Relaxed surfaces of Ag2GeS3 (Cmc21)

Miller indices refer to the conventional cell with roughly a = 11.6 Å, b = 7.0 Å, c = 6.3 Å. A slab's termination, or an adsorbate's site, needn't be the most stable one. Unless it was free, the lattice is the bulk crystal's, which may come from another functional.

A (010) slab (12 Ag, 6 Ge and 18 S atoms), relaxed in r2SCAN+rVV10:
36
Lattice="6.42 0 0 0 11.654 0 0 0 22.9693" pbc="T T F"
S 1.974 0 7.105
S 2.694 4.034 7.396
S 2.694 7.62 7.396
Ge 0.051 0 7.992
Ag 0.385 3.692 8.06
Ag 0.385 7.962 8.06
S 5.307 1.782 8.324
S 5.307 9.872 8.324
Ge 3.095 5.827 8.54
Ag 2.705 1.849 8.717
S 5.489 5.827 8.687
Ag 2.705 9.805 8.717
Ag 0.053 1.788 10.574
Ag 0.053 9.866 10.574
S 2.212 5.827 10.693
Ge 6.299 5.827 10.803
S 2.503 1.863 11.199
S 2.503 9.791 11.199
S 5.713 3.964 11.77
S 5.713 7.69 11.77
Ge 3.089 0 12.167
S 5.422 0 12.276
Ag 3.263 4.039 12.396
Ag 3.263 7.615 12.396
S 2.279 0 14.282
Ag 5.915 3.978 14.252
Ag 5.915 7.676 14.252
Ge 6.305 0 14.429
S 2.097 4.045 14.646
S 2.097 7.609 14.646
Ag 3.595 2.135 14.909
Ag 3.595 9.519 14.909
Ge 3.261 5.827 14.977
S 5.904 1.793 15.573
S 5.904 9.861 15.573
S 5.184 5.827 15.864

A (310) slab (16 Ag, 8 Ge and 24 S atoms), relaxed in r2SCAN+rVV10 with the first 24 atoms held:
48
Lattice="6.42 0 0 0 12.054 0 0 0 29.1808" pbc="T T F"
Ag 6.417 11.508 11.52
Ge 6.222 7.475 11.729
S 2.136 7.583 11.669
Ag 6.417 3.641 11.827
S 2.482 11.207 11.779
S 2.482 3.262 11.944
S 5.692 7.481 13.836
Ag 3.207 7.101 13.953
S 5.692 11.59 14.001
S 5.346 3.16 14.111
Ge 3.012 3.268 14.052
Ag 3.207 11.289 14.26
Ag 6.417 5.35 14.921
Ge 6.222 1.317 15.129
S 2.136 1.425 15.07
S 2.482 5.048 15.18
Ag 6.417 9.537 15.227
S 2.482 9.158 15.345
S 5.692 1.323 17.237
Ag 3.207 0.943 17.354
S 5.692 5.432 17.402
S 5.346 9.056 17.512
Ge 3.012 9.164 17.452
Ag 3.207 5.131 17.661
S 5.494 11.921 7.191
Ag 3.118 11.693 8.113
S 2.062 1.906 8.192
S 2.544 9.295 8.525
Ge 0.13 1.098 8.604
Ag 0.318 10.334 8.643
Ag 3.048 1.25 10.483
S 5.58 1.599 10.468
S 5.793 5.728 10.517
Ge 3.018 9.413 10.641
S 5.352 9.313 10.688
Ag 3.525 5.438 11.399
Ag 0.315 11.2 17.782
Ge 6.228 7.225 18.54
S 2.142 7.326 18.493
S 2.37 2.986 18.713
Ag 6.258 3.335 18.698
S 2.583 10.911 18.663
Ag 3.528 6.305 20.538
Ge 3.34 3.486 20.577
S 5.754 7.343 20.656
S 5.272 2.679 20.989
Ag 6.328 4.945 21.068
S 2.284 4.718 21.99
